Relaxed structures: P63/mmc WS2(0001) on Fm-3m K2Pt(111)

3 cells of WS2(0001) on 1 of K2Pt(111), with [01-10] along [10-1]; the film is strained by −3.4% and −3.4% in the plane and +2.4% along its normal. The learned potential PET-MAD placed the film on the substrate, for up to three pairs of terminations. DFT then relaxed up to 6 Å on each side of the interface, with the rest of the substrate held and the rest of the film rigid, and the same atoms of each slab alone.

The interface (12 K, 6 Pt, 24 S and 12 W atoms), relaxed in r2SCAN+rVV10:
54
Lattice="5.2999 0 0 -2.65 4.5899 0 0 0 64" pbc="T T F"
K 0.008 0.014 7.668
Pt 2.655 1.543 8.826
K 0.01 3.073 9.905
K 2.65 1.532 12.058
Pt 0 3.06 13.126
K 0 0 14.208
K 0 3.06 16.372
Pt 0 0 17.454
K 2.65 1.53 18.535
K 0 0 20.699
Pt 2.65 1.53 21.781
K 0 3.06 22.863
K 2.65 1.53 25.027
Pt 0 3.06 26.108
K 2.649 4.588 27.211
K -0.01 3.061 29.357
Pt 5.289 0 30.476
K 2.64 1.528 31.456
S 4.414 1.517 34.234
S 1.756 3.056 34.234
S -0.897 4.574 34.233
W 0.876 1.519 35.839
W 3.524 3.047 35.839
W 0.873 4.58 35.839
S 4.409 1.518 37.443
S 1.758 3.05 37.443
S -0.894 4.578 37.443
S 0.874 1.52 40.583
S 3.524 3.05 40.583
S 0.874 4.58 40.583
W 4.405 1.521 42.181
W 1.755 3.051 42.181
W -0.895 4.581 42.181
S 0.874 1.522 43.781
S 3.524 3.052 43.781
S 0.874 4.582 43.781
S 4.4 1.517 46.932
S 1.75 3.047 46.932
S -0.9 4.577 46.932
W 0.868 1.516 48.529
W 3.518 3.046 48.529
W 0.868 4.576 48.529
S 4.402 1.516 50.127
S 1.752 3.046 50.127
S -0.898 4.576 50.127
S 0.869 1.508 53.196
S 3.519 3.038 53.196
S 0.869 4.568 53.196
W 4.4 1.508 54.795
W 1.75 3.038 54.795
W -0.899 4.568 54.795
S 0.87 1.508 56.395
S 3.52 3.038 56.395
S 0.87 4.568 56.395

The strained slab of P63/mmc WS2(0001) alone (24 S and 12 W atoms), relaxed in r2SCAN+rVV10:
36
Lattice="5.2999 0 0 -2.65 4.5899 0 0 0 35.84" pbc="T T F"
S 4.403 1.518 6.882
S 1.753 3.048 6.881
S -0.897 4.577 6.881
W 0.868 1.517 8.482
W 3.518 3.047 8.482
W 0.869 4.578 8.482
S 4.4 1.518 10.08
S 1.75 3.048 10.081
S -0.9 4.578 10.081
S 0.868 1.511 13.146
S 3.518 3.041 13.146
S 0.868 4.571 13.146
W 4.399 1.512 14.744
W 1.749 3.042 14.744
W -0.901 4.572 14.744
S 0.867 1.513 16.344
S 3.517 3.043 16.344
S 0.867 4.573 16.344
S 4.393 1.508 19.496
S 1.743 3.038 19.496
S -0.906 4.568 19.496
W 0.861 1.507 21.093
W 3.511 3.037 21.093
W 0.861 4.567 21.093
S 4.395 1.507 22.69
S 1.745 3.037 22.69
S -0.905 4.567 22.69
S 0.862 1.499 25.759
S 3.512 3.029 25.759
S 0.862 4.559 25.759
W 4.394 1.499 27.358
W 1.744 3.029 27.358
W -0.906 4.559 27.358
S 0.863 1.499 28.959
S 3.513 3.029 28.959
S 0.863 4.559 28.959
